Relaxed structures: amorphous SiO2/HfO2 with an oxide layer of 75% Ce and 25% Nd

Each slab has the added oxide between SiO2 below and HfO2 above. Learned potentials melted, quenched and relaxed it. DFT then relaxed only its middle, for up to 12 steps.

A slab (Ce6Hf24Nd2O111Si24), relaxed in r2SCAN:
167
Lattice="10.5 0 0 0 10.5 0 0 0 30" pbc="T T F"
O 3.506 0.895 5.355
O 6.03 0.002 5.482
O 0.724 1.404 5.505
O 8.492 1.073 5.583
O 3.828 8.836 5.794
Si 4.524 10.298 6.018
Si 2.151 1.126 6.238
Si 7.138 0.727 6.428
Si 9.848 1.529 6.362
O 7.426 4.479 6.411
O 1.508 7.546 6.356
O 4.62 3.964 6.467
O 1.972 4.996 6.564
O 9.909 5.659 6.646
O 9.697 3.078 6.769
Si 2.565 8.672 6.838
O 6.497 2.115 6.998
Si 0.924 6.165 7.029
O 1.912 10.171 6.96
O 2.488 2.455 7.134
Si 6.124 3.7 7.07
Si 3.104 3.962 7.135
Si 8.919 4.444 7.117
O 7.571 10.186 7.612
O 4.598 0.019 7.656
O 9.974 0.565 7.676
O 3.237 8.404 8.313
Si 8.942 10.105 8.494
O 6.092 4.233 8.614
O 3.309 4.565 8.6
O 0.801 6.593 8.599
O 8.658 4.427 8.736
O 9.435 8.549 8.728
Si 4.135 9.627 8.941
Ce 9.321 6.588 9.483
O 5.366 8.731 9.598
O 8.544 0.366 9.876
O 3.54 0.088 10.09
Si 6.228 3.813 10.155
Si 3.316 4.557 10.206
O 7.787 7.824 10.414
O 6.686 2.261 10.51
O 4.686 3.86 10.744
O 3.019 6.079 10.694
O 7.052 5.053 10.829
Si 6.395 8.525 10.815
Si 7.47 0.875 10.949
O 2.208 3.585 10.982
O 0.504 5.518 11.089
O 1.032 8.096 11.178
O 10.309 2.688 11.407
O 6.496 10.118 11.393
Si 1.719 6.639 11.492
Si 0.766 3.964 11.679
O 0.266 0.141 11.795
O 5.957 7.391 11.95
Nd 3.476 1.048 12.105
Si 6.84 6.002 12.161
O 8.32 1.228 12.282
Si 0.983 9.289 12.34
Si 9.922 1.416 12.376
O 8.318 6.156 12.85
O 2.495 9.638 12.837
O 5.97 4.974 13.087
O 2.099 6.648 13.06
O 0.525 4.304 13.226
O 2.179 2.144 13.599
O 0.284 8.718 13.694
O 10.17 1.624 13.963
Ce 9.546 5.207 14.406
Si 6.096 5.041 14.694
Si 1.064 2.059 14.762
Ce 1.974 7.914 14.79
O 5.818 6.604 15.006
O 7.595 4.627 15.169
O 4.509 1.491 15.323
O 4.87 4.158 15.296
O 4.23 8.791 15.307
O 0.534 6.324 15.55
O 0.653 3.376 15.668
O 1.474 0.784 15.778
Si 4.82 7.404 15.983
Si 4.633 2.86 16.228
O 3.409 6.566 16.157
Ce 3.816 0.022 16.733
Nd 1.872 4.934 16.84
O 3.184 2.951 17.033
O 2.112 9.012 17.031
Ce 7.782 10.348 17.007
O 9.476 1.167 17.103
O 5.868 2.72 17.243
O 5.74 7.744 17.249
O 9.53 8.962 17.221
O 5.848 10.371 17.172
Hf 0.537 10.319 17.324
O 1.073 1.246 18.756
O 0.786 6.684 18.812
O 4.198 1.338 18.941
O 7.605 1.312 18.891
Ce 9.472 2.616 18.917
O 0.978 3.96 18.855
O 7.7 3.92 19.017
O 7.769 6.734 19.007
O 4.111 9.226 19.005
O 7.673 9.222 19.027
O 4.108 6.702 19.066
O 4.249 3.928 19.186
Hf 5.933 7.811 19.235
O 0.7 9.247 19.172
Hf 2.633 2.637 19.322
Hf 5.971 2.666 19.258
Hf 2.466 7.899 19.346
Hf 9.453 7.891 19.28
Hf 0.749 5.275 20.513
Hf 7.753 5.286 20.523
Hf 4.261 0.025 20.564
Hf 7.691 0.038 20.578
Hf 0.806 0.105 20.646
O 9.537 1.129 20.565
Hf 4.223 5.328 20.599
O 5.984 6.399 20.733
O 9.555 6.419 20.721
O 2.515 1.218 20.847
O 5.97 1.184 20.777
O 2.402 6.452 20.829
O 9.559 3.896 20.906
O 2.442 3.883 21
O 6.03 3.905 21.009
O 2.48 9.142 21.013
O 5.952 9.139 20.961
O 9.409 9.104 20.986
O 0.737 5.027 22.67
O 4.222 5.028 22.67
O 7.727 5.027 22.666
O 0.736 10.278 22.673
O 4.231 10.276 22.677
O 7.735 10.277 22.679
O 0.737 2.501 22.872
O 4.234 2.5 22.87
O 7.738 2.502 22.867
O 0.73 7.752 22.865
O 4.23 7.752 22.871
O 7.731 7.751 22.862
Hf 2.485 3.618 23.158
Hf 5.984 3.617 23.151
Hf 9.488 3.616 23.154
Hf 2.48 8.869 23.158
Hf 5.982 8.868 23.161
Hf 9.482 8.869 23.157
Hf 0.736 1.03 24.261
Hf 4.235 1.031 24.261
Hf 7.737 1.034 24.261
Hf 0.73 6.283 24.255
Hf 4.228 6.279 24.255
Hf 7.729 6.281 24.25
O 2.481 4.989 24.632
O 5.977 4.988 24.62
O 9.481 4.99 24.621
O 2.483 10.238 24.633
O 5.984 10.238 24.634
O 9.489 10.238 24.631
O 2.487 2.18 24.688
O 5.988 2.181 24.681
O 9.485 2.181 24.688
O 2.477 7.431 24.685
O 5.982 7.428 24.683
O 9.478 7.431 24.682

A slab (Ce6Hf24Nd2O111Si24), relaxed in r2SCAN:
167
Lattice="10.5 0 0 0 10.5 0 0 0 30" pbc="T T F"
O 4.682 3.587 5.498
O 3.889 1.062 5.582
O 7.399 4.626 5.61
O 5.248 6.187 5.575
O 4.439 8.883 5.672
O 2.062 2.992 5.935
O 0.279 1.008 6.014
Si 5.783 4.693 5.993
Si 3.622 2.554 6.221
O 9.86 3.636 6.186
O 9.553 6.292 6.344
O 8.658 9.953 6.271
Si 5.192 7.603 6.37
Si 4.602 10.347 6.379
O 6.201 0.14 6.547
Si 0.587 2.57 6.506
Si 8.778 4.847 6.51
O 6.732 8.081 6.647
O 0.325 8.695 6.781
Si 10.162 10.208 6.812
Si 7.301 9.563 7.049
Si 10.303 7.266 7.435
O 5.727 4.439 7.586
O 4.367 7.405 7.74
O 3.867 2.398 7.84
O 4.069 10.345 7.924
O 0.714 2.523 8.122
O 8.222 4.952 8.057
O 1.017 6.368 8.051
O 10.142 0.188 8.366
Si 6.739 4.906 8.743
O 9.318 7.638 8.679
O 7.586 9.566 8.652
Si 4.22 1.172 8.866
Si 10.347 1.604 9.133
Si 4.479 6.776 9.214
O 8.906 2.311 9.304
Si 1.625 5.637 9.424
O 5.94 6.129 9.414
O 3.277 5.752 9.53
Si 8.487 8.664 9.649
O 1.539 4.049 9.696
O 5.506 0.918 9.802
O 3.085 1.672 9.98
O 6.948 3.91 10.014
O 4.313 8.023 10.178
O 0.615 1.677 10.564
Si 1.961 2.701 10.58
Si 8.07 2.898 10.571
O 7.51 7.779 10.606
O 1.003 6.391 10.699
O 9.469 9.48 10.685
O 1.988 9.124 11.11
O 7.357 1.558 11.18
Si 5.826 0.502 11.395
Si 3.549 8.77 11.387
O 4.491 10.028 11.682
O 9.062 3.31 11.784
Ce 0.342 8.014 11.937
O 2.251 3.312 12.032
O 7.023 9.878 11.965
Si 7.322 8.212 12.183
Ce 8.911 0.723 12.513
O 5.467 1.51 12.637
Nd 3.363 5.269 12.564
O 3.548 7.721 12.645
O 8.793 7.864 12.805
O 6.129 7.671 13.082
O 1.095 5.8 13.43
O 4.94 4.5 13.842
Ce 10.317 3.887 13.866
O 1.175 8.343 14.005
Si 5.107 1.088 14.15
O 8.977 10.253 14.073
O 8.814 2.435 14.35
O 3.528 1.327 14.439
Hf 4.656 8.148 14.497
Si 1.589 6.851 14.589
O 5.595 10.096 14.586
O 3.168 6.531 14.84
O 1.43 2.929 14.863
O 5.915 2.268 14.969
Si 5.206 3.748 15.21
Si 2.738 2.257 15.527
O 9.328 4.66 15.571
O 3.233 9.124 15.61
O 0.668 6.827 15.906
O 5.973 7.673 15.915
Nd 7.736 9.523 15.944
O 3.805 3.408 15.999
Hf 8.088 3.024 16.154
O 6.352 4.413 16.162
Ce 1.363 9.319 16.253
O 9.961 10.188 16.581
O 2.362 1.277 16.777
O 7.242 1.182 16.865
O 9.565 2.486 17.312
O 8.328 7.346 17.29
Ce 9.975 6.01 17.607
Ce 6.292 6.389 17.638
O 8.096 4.721 18.109
O 1.355 7.595 18.156
O 4.351 7.706 18.182
O 1.352 4.921 18.304
O 4.511 5.13 18.334
Hf 9.827 0.816 18.373
O 8.094 9.873 18.395
O 1.201 10.089 18.442
O 4.665 0.054 18.538
Hf 6.595 0.865 18.739
Hf 2.887 6.39 18.728
Hf 2.748 0.929 18.764
O 6.073 2.735 19.142
O 0.843 1.893 19.296
O 8.349 1.753 19.555
O 3.202 2.634 19.624
O 6.468 7.673 19.616
O 9.832 7.489 19.768
Hf 4.659 8.866 19.833
Hf 1.261 3.707 19.9
Hf 8.041 3.705 19.855
Hf 4.708 3.945 19.914
Hf 1.041 8.694 19.921
Hf 8.208 8.641 19.973
O 9.896 4.5 20.294
O 2.888 7.663 20.265
O 2.885 5.022 20.417
O 9.909 10.045 20.365
O 6.411 10.116 20.429
O 2.893 10.172 20.394
O 6.464 4.896 20.455
O 1.166 8.938 22.048
O 8.161 8.94 22.049
O 1.156 3.688 22.052
O 4.655 3.688 22.051
O 8.15 3.69 22.054
O 4.667 8.938 22.052
O 1.159 0.967 22.241
O 4.66 0.966 22.248
O 8.159 0.97 22.245
O 1.16 6.217 22.246
O 4.662 6.217 22.248
O 8.161 6.217 22.247
Hf 2.91 5.104 22.532
Hf 6.409 5.102 22.536
Hf 9.909 5.104 22.534
Hf 2.909 10.353 22.532
Hf 6.41 10.353 22.535
Hf 9.909 10.355 22.527
Hf 1.156 2.439 23.635
Hf 4.656 2.441 23.637
Hf 8.156 2.44 23.638
Hf 1.163 7.691 23.634
Hf 4.664 7.691 23.638
Hf 8.163 7.691 23.635
O 2.905 3.738 24.009
O 6.399 3.735 24.012
O 9.902 3.735 24.008
O 2.914 8.989 24.009
O 6.415 8.987 24.011
O 9.912 8.986 24.001
O 2.904 1.296 24.057
O 6.408 1.293 24.062
O 9.908 1.292 24.058
O 2.912 6.547 24.057
O 6.414 6.543 24.063
O 9.913 6.545 24.062

A slab (Ce6Hf24Nd2O111Si24), relaxed in r2SCAN:
167
Lattice="10.5 0 0 0 10.5 0 0 0 29" pbc="T T F"
O 6.951 3.549 5.014
O 6.337 0.711 5.083
O 8.089 6.135 5.339
O 4.456 2.57 5.384
O 9.718 8.455 5.396
Si 6.037 2.273 5.525
O 1.895 8.942 5.548
O 7.079 8.586 5.566
O 0.237 0.528 5.691
Si 8.378 7.651 5.931
O 2.039 2.406 6.021
Si 7.242 4.876 5.986
Si 0.393 9.435 5.989
Si 6.135 9.835 6.005
O 3.613 6.975 6.075
O 4.548 9.423 6.055
O 5.799 5.492 6.38
Si 3.227 8.515 6.403
O 9.952 2.892 6.512
Si 0.662 1.818 6.597
Si 3.451 2.865 6.64
O 3.433 4.455 6.922
Si 4.321 5.8 6.946
O 6.229 2.314 7.123
O 8.01 4.345 7.33
O 8.595 7.397 7.519
O 6.647 10.227 7.502
O 0.296 9.447 7.603
Si 8.977 3.139 7.794
O 2.76 8.645 7.977
Si 6.831 1.205 8.123
O 3.767 2.085 8.057
O 0.946 1.65 8.207
O 8.358 1.677 8.225
O 4.397 6.359 8.442
Si 1.286 8.733 8.664
O 0.512 7.299 8.841
Si 9.34 7.587 8.947
O 9.846 3.424 9.158
O 5.136 3.97 9.289
O 5.906 1.43 9.441
Si 4.635 2.447 9.401
Si 0.204 2.051 9.62
Si 5.144 5.555 9.636
O 6.664 6.054 9.634
O 9.064 9.025 9.577
O 9.06 6.411 10.043
O 1.584 9.284 10.143
O 9.936 0.874 10.355
O 1.22 2.782 10.664
O 3.77 2.277 10.758
Ce 0.882 5.523 10.912
Si 7.62 6.358 10.905
Si 9.079 10.045 10.907
O 4.382 5.905 10.954
O 4.128 9.092 11.033
O 7.556 10.476 11.22
Si 2.599 8.841 11.37
Si 2.536 2.798 11.673
O 7.274 7.705 11.652
O 7.678 5.068 11.865
O 2.238 7.29 11.852
O 2.488 4.376 12.039
O 9.811 9.354 12.127
O 10.379 6.06 12.335
Ce 5.957 9.416 12.283
O 2.091 9.681 12.699
O 2.366 1.819 12.946
Hf 3.988 6.159 12.874
Si 7.011 4.473 13.222
O 7.493 2.928 13.309
O 5.388 4.706 13.267
O 4.446 0.172 13.424
Si 2.882 0.364 13.537
O 5.068 7.692 13.451
Nd 0.209 8.06 13.722
O 7.022 10.319 14.481
O 7.425 5.217 14.601
O 3.168 5.542 14.604
O 10.333 6.005 14.917
Ce 7.801 1.778 15.05
O 2.249 0.213 15.06
O 5.644 2.436 15.518
O 1.089 3.696 15.52
O 1.735 7.725 15.533
O 9.281 8.525 15.477
O 9.918 0.734 15.632
Nd 5.078 4.881 15.799
Hf 1.628 5.602 15.962
Ce 6.206 8.903 15.97
Hf 1.371 1.932 16.15
Ce 8.813 5.847 16.226
O 4.328 7.966 16.217
Si 9.598 9.809 16.441
Hf 2.756 9.102 16.483
O 4.646 0.025 16.598
O 8.25 3.345 16.55
O 6.793 6.813 16.601
Si 4.81 1.652 16.692
O 3.325 2.279 16.701
O 0.44 9.551 17.349
O 8.184 9.968 17.279
O 3.014 5.351 17.399
O 0.227 5.725 17.643
O 0.787 1.969 17.941
O 5.868 4.723 17.919
O 5.796 2.018 17.994
O 6.179 8.694 18.238
O 2.603 8.909 18.449
Hf 7.512 3.597 18.453
O 8.185 5.565 18.602
Hf 6.269 6.595 18.633
O 9.503 7.901 19.303
Hf 2.881 5.455 19.383
O 4.402 6.855 19.402
Hf 0.694 9.047 19.395
Hf 7.919 9.323 19.35
O 9.443 0.164 19.549
O 9.3 3.493 19.467
Hf 10.139 5.583 19.575
O 3.919 0.607 19.677
Hf 0.01 1.832 19.701
Ce 4.508 9.205 19.72
Hf 4.938 2.3 19.854
O 3.801 3.824 19.871
O 1.226 4.265 19.989
O 1.414 7.061 20.055
O 6.62 0.116 20.183
O 1.368 0.298 20.22
O 6.628 3.45 20.207
O 7.003 7.549 20.22
O 0.148 2.053 21.805
O 5.396 2.053 21.811
O 0.148 5.554 21.806
O 5.397 5.553 21.812
O 0.148 9.052 21.807
O 5.398 9.052 21.811
O 2.675 2.048 22.006
O 7.923 2.048 22.007
O 2.675 5.548 22.005
O 7.924 5.549 22.006
O 2.676 9.048 22.003
O 7.926 9.047 22.007
Hf 1.563 0.298 22.29
Hf 6.812 0.297 22.296
Hf 1.562 3.798 22.29
Hf 6.811 3.799 22.295
Hf 1.562 7.298 22.289
Hf 6.811 7.298 22.295
Hf 4.148 2.047 23.396
Hf 9.4 2.048 23.39
Hf 4.147 5.547 23.395
Hf 9.399 5.548 23.392
Hf 4.147 9.047 23.394
Hf 9.4 9.046 23.393
O 0.195 0.302 23.763
O 3.003 0.298 23.818
O 5.443 0.3 23.768
O 8.255 0.298 23.819
O 0.195 3.799 23.762
O 3.002 3.799 23.817
O 5.444 3.8 23.769
O 8.255 3.799 23.817
O 0.196 7.301 23.764
O 3.002 7.298 23.817
O 5.443 7.301 23.769
O 8.254 7.297 23.82

A slab (Ce6Hf24Nd2O111Si24), relaxed in r2SCAN:
167
Lattice="10.5 0 0 0 10.5 0 0 0 30" pbc="T T F"
O 7.549 8.555 5.459
O 9.002 6.321 5.64
O 10.416 8.448 5.595
O 5.518 10.246 5.803
O 6.22 2.295 5.99
Si 8.935 7.883 6
O 3.552 1.296 6.1
O 8.865 1.651 6.183
O 2.268 9.375 6.212
O 0.997 1.225 6.329
O 2.024 6.709 6.252
O 8.237 4.099 6.45
O 0.493 4.634 6.398
Si 5.123 1.172 6.48
Si 1.264 8.144 6.499
Si 6.49 9.203 6.537
Si 2.34 0.419 6.734
Si 7.66 2.62 6.702
Si 9.44 5.14 6.668
Si 1.809 5.321 7.119
Si 10.136 1.412 7.153
O 3.163 4.462 7.421
O 5.609 8.139 7.393
O 8.773 8.165 7.608
O 7.305 10.165 7.586
O 9.89 0.076 8.032
O 0.75 8.021 8.048
O 5.156 1.197 8.118
O 9.471 5.821 8.146
O 10.246 2.674 8.182
O 2.434 0.303 8.344
O 7.465 2.416 8.306
Si 8.641 9.618 8.31
O 1.423 5.681 8.672
O 5.323 3.706 8.818
Si 4.047 4.688 8.813
O 4.529 6.225 8.824
Si 0.167 6.698 8.844
Si 5.025 7.752 8.869
Si 6.013 2.256 9.015
O 3.753 8.69 9.285
Si 2.851 9.988 9.67
Si 10.448 2.711 9.81
O 6.242 7.805 9.892
O 8.383 9.369 9.89
O 3.186 4.328 10.101
O 1.328 2.041 10.375
O 10.414 4.211 10.354
O 9.223 1.897 10.478
O 10.442 6.787 10.457
O 3.547 0.672 10.589
O 6.096 1.913 10.574
O 1.551 9.518 10.565
Si 7.207 8.701 10.818
Si 2.496 1.607 11.429
Si 0.148 5.435 11.377
O 6.223 9.881 11.369
Si 3.046 4.474 11.679
Si 6.252 0.917 11.844
Si 9.193 1.463 12.04
O 1.688 5.337 11.993
O 7.757 7.779 11.998
O 9.995 0.06 12.138
Si 0.972 9.912 12.051
O 3.044 2.919 12.203
O 7.694 1.176 12.518
O 4.265 5.135 12.481
O 1.951 0.617 12.592
O 9.613 5.314 12.597
O 5.2 1.221 13.035
O 9.742 2.675 12.956
O 1.033 8.689 13.074
O 4.998 7.962 13.364
O 7.498 4.082 13.61
Si 9.108 4.075 13.589
Hf 6.927 7.249 13.731
Nd 5.341 3.504 14.041
Ce 3.417 6.553 14.15
O 7.055 8.94 14.623
Ce 4.972 9.94 14.593
O 1.33 6.649 14.939
O 9.866 4.258 15.013
O 5.6 6.024 15.005
O 3.319 4.597 15.073
Hf 1.156 8.724 15.054
O 8.161 6.485 15.187
O 3.146 8.542 15.198
O 0.685 0.06 15.767
O 6.483 0.606 15.769
O 3.86 0.439 16.168
O 10.096 8.103 16.174
O 5.159 3.132 16.269
Ce 10.204 5.919 16.293
Nd 8.529 9.901 16.381
Hf 6.759 6.207 16.663
Ce 3.595 4.248 17.177
O 7.238 8.04 17.264
O 7.939 4.823 17.367
Ce 1.494 0.905 17.617
Ce 5.449 1.08 17.553
O 1.921 5.609 17.612
O 5.117 5.824 17.973
O 10.148 10.262 18.231
O 0.583 2.651 18.313
O 7.319 10.488 18.295
O 3.287 2.202 18.453
O 4.903 9.452 18.554
O 10.189 6.261 18.697
O 5.667 2.958 18.797
O 8.373 2.486 19.123
Hf 7.298 4.119 19.122
Hf 6.849 8.741 19.063
O 2.027 9.955 19.448
O 7.113 6.459 19.491
Hf 1.65 6.052 19.55
O 3.34 4.744 19.763
O 3.198 7.405 19.904
Hf 10.037 2.91 20.034
Hf 4.9 6.222 19.999
O 8.63 8.606 20.035
Hf 10.459 9.685 20.045
Hf 4.266 2.851 20.165
Hf 3.839 9.487 20.183
Hf 9.075 6.565 20.28
O 4.763 0.904 20.474
O 8.688 4.575 20.475
O 0.743 4.574 20.646
O 0.526 7.746 20.64
O 0.261 1.085 20.696
O 5.732 4.45 20.704
O 5.569 8.134 20.671
O 4.45 2.759 22.308
O 9.702 2.763 22.298
O 4.451 6.256 22.307
O 9.702 6.255 22.298
O 4.455 9.756 22.306
O 9.706 9.755 22.298
O 1.73 2.751 22.5
O 6.977 2.755 22.503
O 1.73 6.251 22.502
O 6.979 6.254 22.503
O 1.732 9.752 22.497
O 6.98 9.754 22.499
Hf 0.62 1 22.782
Hf 5.867 1.003 22.791
Hf 0.616 4.501 22.785
Hf 5.865 4.505 22.793
Hf 0.619 8 22.782
Hf 5.868 8.004 22.791
Hf 3.2 2.75 23.892
Hf 8.455 2.754 23.885
Hf 3.202 6.25 23.892
Hf 8.456 6.252 23.887
Hf 3.202 9.75 23.889
Hf 8.456 9.752 23.883
O 2.055 0.999 24.313
O 4.498 1.004 24.263
O 7.31 1.003 24.313
O 9.75 1.006 24.252
O 2.054 4.499 24.315
O 4.495 4.505 24.266
O 7.308 4.504 24.316
O 9.748 4.506 24.259
O 2.055 8.002 24.313
O 4.497 8.003 24.263
O 7.309 8.005 24.314
O 9.75 8.002 24.254

A slab (Ce6Hf24Nd2O111Si24), relaxed in r2SCAN:
167
Lattice="10.5 0 0 0 10.5 0 0 0 30" pbc="T T F"
O 6.747 2.186 5.549
O 5.884 4.93 5.463
O 7.482 9.965 5.615
O 4.007 6.961 5.747
O 6.456 7.503 5.761
O 4.28 2.982 5.912
O 2.395 1.121 6.031
O 2.08 8.963 5.955
Si 5.82 3.424 6.119
O 1.711 3.65 6.115
O 1.597 6.34 6.085
Si 5.43 6.338 6.19
Si 7.099 0.85 6.415
Si 2.645 7.499 6.437
Si 7.484 8.54 6.427
O 9.919 5.189 6.534
O 8.898 7.745 6.473
Si 2.865 2.581 6.552
Si 1.023 4.974 6.726
Si 1.762 10.338 6.786
O 0.201 0.15 7.115
O 5.765 0.5 7.315
O 8.332 1.097 7.435
Si 9.241 6.435 7.364
O 6.34 3.605 7.66
O 5.428 6.012 7.805
O 2.886 7.628 8.041
O 7.07 8.876 7.975
O 7.943 5.783 8.055
Si 9.657 0.679 8.246
O 3.097 2.569 8.151
O 2.472 10.2 8.229
O 1.308 4.886 8.328
Si 6.574 5.019 8.442
O 10.321 6.966 8.485
Si 6.027 9.979 8.566
O 10.076 2.051 9.04
Si 3.154 8.936 8.963
Si 2.314 3.758 9.084
O 4.735 9.194 9.093
O 9.337 10.141 9.395
O 3.504 4.566 9.808
O 6.471 4.717 9.995
Si 9.965 7.371 10.046
O 6.804 10.311 9.967
O 1.505 3.076 10.309
O 8.496 8.023 10.342
Si 0.28 2.045 10.501
O 0.495 8.488 10.536
O 2.821 9.233 10.532
Si 8.241 9.672 10.52
O 10.315 6.043 10.938
O 0.914 0.629 10.969
O 3.959 6.866 11.017
Si 3.593 5.326 11.226
Si 1.401 9.613 11.207
O 9.658 2.549 11.541
Si 6.44 5.066 11.569
O 6.631 6.639 11.79
O 2.18 5.155 12.049
O 8.394 10.193 12.015
O 4.878 4.682 12.096
O 7.627 4.209 12.258
Si 0.635 5.651 12.283
Ce 5.153 7.996 12.441
Si 9.033 3.495 12.69
O 1.571 9.339 12.777
O 10.223 4.556 13.052
O 0.7 6.911 13.299
O 5.373 0.885 13.586
O 3.328 7.478 13.693
Si 1.819 8.038 13.706
O 6.576 8.814 13.809
O 8.681 2.694 14.036
Nd 7.56 0.445 14.068
O 5.671 6.47 14.232
O 2.775 0.547 14.582
Si 4.271 1.145 14.71
Ce 4.183 5.2 14.984
O 4.083 2.762 15.087
O 1.384 8.398 15.211
O 1.986 5.206 15.329
Hf 7.023 7.565 15.33
O 8.489 6.178 15.579
O 6.051 4.472 15.941
O 8.276 9.182 15.853
Ce 8.165 3.92 16.02
O 4.848 0.43 16.13
O 7.146 2.062 16.139
O 0.394 1.496 16.195
Nd 0.233 6.63 16.285
Ce 1.689 10.352 16.335
Ce 1.564 3.296 16.417
O 5.67 7.908 16.706
O 10.213 4.358 16.759
Ce 5.305 2.675 17.185
O 3.683 4.484 17.189
O 2.848 1.702 17.353
O 0.209 8.867 17.513
Hf 4.995 9.511 17.615
O 3.009 9.15 17.777
Hf 8.721 9.308 17.811
O 6.876 10.221 18.048
O 1.798 6.594 18.347
O 6.866 3.624 18.433
O 8.397 7.519 18.5
O 1.682 3.511 18.837
O 4.819 0.85 19.097
Hf 3.057 5.118 19.059
Hf 1.564 8.448 19.146
O 1.411 0.163 19.203
Hf 2.99 1.691 19.345
O 8.79 0.077 19.477
O 4.329 3.38 19.618
O 5.291 8.947 19.631
O 4.652 6.068 19.852
Hf 6.736 0.056 20.047
O 9.906 5.494 20.172
Hf 6.264 3.801 20.283
O 10.358 8.576 20.297
Hf 8.826 7.111 20.393
Hf 10.467 0.467 20.544
O 9.823 2.284 20.474
Hf 0.48 3.884 20.482
O 6.954 1.956 20.832
O 2.793 8.536 20.774
O 2.13 5.156 20.892
O 7.293 5.482 20.904
Hf 4.641 7.652 20.887
O 1.886 1.934 20.989
O 7.452 8.795 20.967
O 0.727 0.155 22.531
O 5.979 0.153 22.533
O 0.723 3.643 22.541
O 5.974 3.642 22.535
O 0.726 7.141 22.53
O 5.977 7.143 22.528
O 3.252 0.146 22.722
O 8.502 0.149 22.729
O 3.248 3.642 22.735
O 8.499 3.646 22.738
O 3.248 7.139 22.719
O 8.499 7.147 22.726
Hf 2.132 1.893 23.021
Hf 7.384 1.897 23.023
Hf 2.131 5.39 23.02
Hf 7.384 5.395 23.017
Hf 2.136 8.893 23.008
Hf 7.386 8.897 23.016
Hf 4.718 0.142 24.112
Hf 9.971 0.146 24.116
Hf 4.719 3.64 24.118
Hf 9.968 3.645 24.124
Hf 4.717 7.14 24.108
Hf 9.968 7.146 24.113
O 0.76 1.892 24.495
O 3.568 1.888 24.547
O 6.008 1.894 24.492
O 0.758 5.397 24.492
O 3.569 5.395 24.544
O 6.008 5.394 24.484
O 8.818 5.401 24.546
O 0.759 8.897 24.475
O 3.569 8.89 24.533
O 6.007 8.894 24.48
O 8.821 8.896 24.544
O 8.82 1.895 24.552
